Relaxed structures: CdSe/Zn0.5625Mg0.4375Te on ZnTe(110)

Each layer is strained to the substrate's lattice, and an alloy is one quasirandom cell.

Bulk Zn0.5625Mg0.4375Te, strained in its (110) plane (7 Mg, 16 Te and 9 Zn atoms), relaxed in r2SCAN+rVV10:
32
Lattice="8.6083 0 0 0 12.174 0 0 0 9.0313" pbc="T T T"
Te 6.528 4.628 1.125
Te 2.135 10.593 1.138
Te 2.086 4.55 1.21
Zn 0.032 6.163 1.152
Mg 4.284 6.19 1.156
Te 6.465 10.684 1.218
Zn 0.03 12.148 1.159
Zn 4.269 12.137 1.178
Te 4.223 1.512 3.307
Te 0.061 1.407 3.385
Zn 2.095 3.037 3.356
Mg 6.485 3.069 3.377
Te 0.004 7.6 3.379
Te 4.312 7.76 3.393
Zn 2.104 9.173 3.379
Zn 6.513 9.18 3.366
Te 2.098 4.513 5.544
Te 6.524 10.633 5.546
Mg 4.265 0.001 5.617
Zn 0.042 6.146 5.616
Mg 4.294 6.156 5.614
Te 2.076 10.535 5.647
Zn 0.033 12.148 5.614
Te 6.535 4.592 5.662
Te 0.017 1.316 7.902
Mg 6.493 3.023 7.929
Mg 2.122 3.066 7.91
Te 0.061 7.526 7.905
Te 4.232 7.678 7.894
Zn 2.093 9.173 7.921
Mg 6.491 9.215 7.906
Te 4.295 1.402 7.996

A superlattice of the two layers (32 Cd, 14 Mg, 32 Se, 32 Te and 18 Zn atoms), relaxed in r2SCAN:
128
Lattice="8.6083 0 0 0 12.174 0 0 0 35.4488" pbc="T T T"
Se 2.132 10.506 0.979
Se 2.142 4.485 1.096
Se 6.463 4.511 1.12
Cd 4.29 6.033 1.14
Cd 0.01 6.054 1.095
Se 6.463 10.577 1.111
Cd 0.021 12.1 1.079
Cd 4.271 12.067 1.104
Cd 2.151 9.057 3.209
Se 0.005 1.417 3.266
Se 4.295 1.407 3.279
Cd 6.452 2.943 3.258
Cd 2.153 2.956 3.263
Se 0.002 7.522 3.29
Se 4.301 7.524 3.316
Cd 6.456 9.051 3.276
Se 2.153 4.461 5.444
Se 6.459 4.456 5.437
Se 2.152 10.551 5.407
Cd 0.001 6.001 5.464
Cd 4.307 5.995 5.476
Se 6.459 10.563 5.452
Cd 0.007 12.096 5.455
Cd 4.301 12.093 5.472
Se 0.005 1.418 7.638
Se 4.306 1.421 7.649
Cd 2.154 2.961 7.627
Cd 6.462 2.956 7.618
Se 0.003 7.508 7.641
Se 4.307 7.52 7.633
Cd 2.151 9.055 7.594
Cd 6.463 9.054 7.624
Se 2.155 4.469 9.804
Se 6.462 4.473 9.788
Cd 0.006 6.014 9.833
Cd 4.307 6.007 9.804
Se 2.154 10.548 9.786
Se 6.462 10.554 9.806
Cd 0.006 12.093 9.826
Cd 4.305 12.09 9.833
Se 0.006 1.425 12.004
Se 4.308 1.421 12.012
Cd 2.157 2.963 11.978
Cd 6.462 2.96 11.954
Se 0.005 7.492 12.033
Se 4.308 7.507 11.979
Cd 2.151 9.04 11.962
Cd 6.466 9.04 11.975
Se 6.465 4.445 14.145
Cd 4.311 5.98 14.143
Se 2.149 10.574 14.123
Se 6.468 10.568 14.136
Se 2.155 4.448 14.172
Cd 0.004 5.994 14.233
Cd 0.003 12.108 14.199
Cd 4.31 12.094 14.204
Se 4.303 7.591 16.245
Cd 6.467 2.926 16.317
Cd 2.133 9.103 16.315
Cd 6.485 9.093 16.331
Se 0.007 1.38 16.425
Se 4.303 1.392 16.415
Cd 2.146 2.94 16.353
Se 0.013 7.523 16.413
Mg 4.285 6.282 18.403
Zn 0.021 0.096 18.524
Zn 4.284 0.09 18.498
Te 6.511 4.699 18.483
Zn 0.02 6.228 18.501
Te 2.094 4.636 18.584
Te 2.144 10.737 18.6
Te 6.464 10.775 18.581
Te 4.236 1.618 20.653
Zn 2.098 3.133 20.739
Te 0.001 7.679 20.733
Te 4.305 7.824 20.686
Zn 6.505 9.255 20.73
Te 0.053 1.508 20.766
Mg 6.489 3.177 20.755
Zn 2.104 9.253 20.789
Te 2.095 4.606 22.924
Mg 4.273 6.269 22.945
Te 6.513 10.706 22.913
Zn 0.028 0.041 22.976
Mg 4.275 0.107 22.961
Te 6.512 4.702 23.033
Zn 0.032 6.231 22.972
Te 2.091 10.628 23.038
Te 0 1.404 25.254
Te 4.3 1.5 25.339
Mg 2.11 3.137 25.278
Mg 6.493 3.131 25.294
Te 0.062 7.609 25.259
Te 4.235 7.751 25.252
Zn 2.098 9.248 25.3
Mg 6.495 9.285 25.276
Zn 4.273 0.043 27.542
Zn 0.026 0.054 27.535
Te 6.522 4.707 27.538
Zn 0.03 6.233 27.526
Mg 4.272 6.255 27.544
Te 2.137 10.68 27.536
Te 2.08 4.619 27.608
Te 6.463 10.761 27.616
Te 4.231 1.599 29.669
Te 0.001 7.695 29.735
Te 0.057 1.486 29.76
Zn 2.098 3.11 29.767
Mg 6.489 3.153 29.799
Te 4.306 7.835 29.78
Zn 2.106 9.259 29.784
Zn 6.504 9.26 29.779
Te 2.093 4.604 31.945
Zn 0.03 6.225 31.939
Zn 0.031 0.039 31.971
Mg 4.278 0.101 31.973
Mg 4.277 6.256 32.016
Te 6.515 10.698 31.977
Te 6.517 4.69 32.078
Te 2.096 10.618 32.059
Te 0.002 1.472 34.195
Te 0.045 7.612 34.205
Te 4.305 1.557 34.301
Mg 2.121 3.196 34.349
Te 4.247 7.708 34.346
Zn 2.107 9.211 34.326
Mg 6.49 3.189 34.404
Mg 6.484 9.293 34.368
